Relaxed structures from a DFT study of the gas-phase oxidative addition Ru(CH3)Cp(CO) + NH3 → RuH(CH3)(NH2)Cp(CO)

They can include metastable forms and fragments. Learned potentials proposed many of the starting structures.

A free molecule (7 C, 11 H, 1 N, 1 O and 1 Ru atoms, singlet), relaxed in ωB97X-D3(BJ):
21
pbc="F F F"
Ru -0.238 -0.262 -0.188
C -1.653 1.312 -0.29
H -1.62 1.83 0.681
H -2.676 0.946 -0.458
H -1.419 2.044 -1.079
C 1.757 -0.715 -1.009
H 1.896 -1.379 -1.861
C 1.537 0.7 -1.075
H 1.475 1.297 -1.984
C 1.456 1.198 0.264
H 1.276 2.231 0.556
C 1.621 0.098 1.141
H 1.515 0.137 2.223
C 1.802 -1.086 0.372
H 1.963 -2.088 0.768
C -1.287 -1.718 -0.632
O -1.947 -2.613 -0.907
H -0.754 -0.017 -1.642
N -1.193 -0.483 1.637
H -1.438 -1.451 1.827
H -2.073 0.02 1.658

The reactants' complex (7 C, 11 H, 1 N, 1 O and 1 Ru atoms, singlet), relaxed in ωB97X-D3(BJ):
21
pbc="F F F"
Ru -0.06 -0.227 -0.264
C 2.019 0.014 -0.529
H 2.552 -0.929 -0.765
H 2.267 0.712 -1.346
H 2.471 0.419 0.396
C -1.702 0.396 1.15
H -2.207 -0.271 1.85
C -2.128 0.677 -0.168
H -3.005 0.263 -0.663
C -1.185 1.603 -0.748
H -1.242 2.036 -1.745
C -0.215 1.916 0.247
H 0.63 2.592 0.116
C -0.51 1.164 1.422
H 0.029 1.211 2.368
C -0.104 -1.058 -1.907
O -0.148 -1.537 -2.959
N 0.545 -2.023 0.754
H 0.508 -1.898 1.76
H -0.024 -2.83 0.523
H 1.508 -2.231 0.506
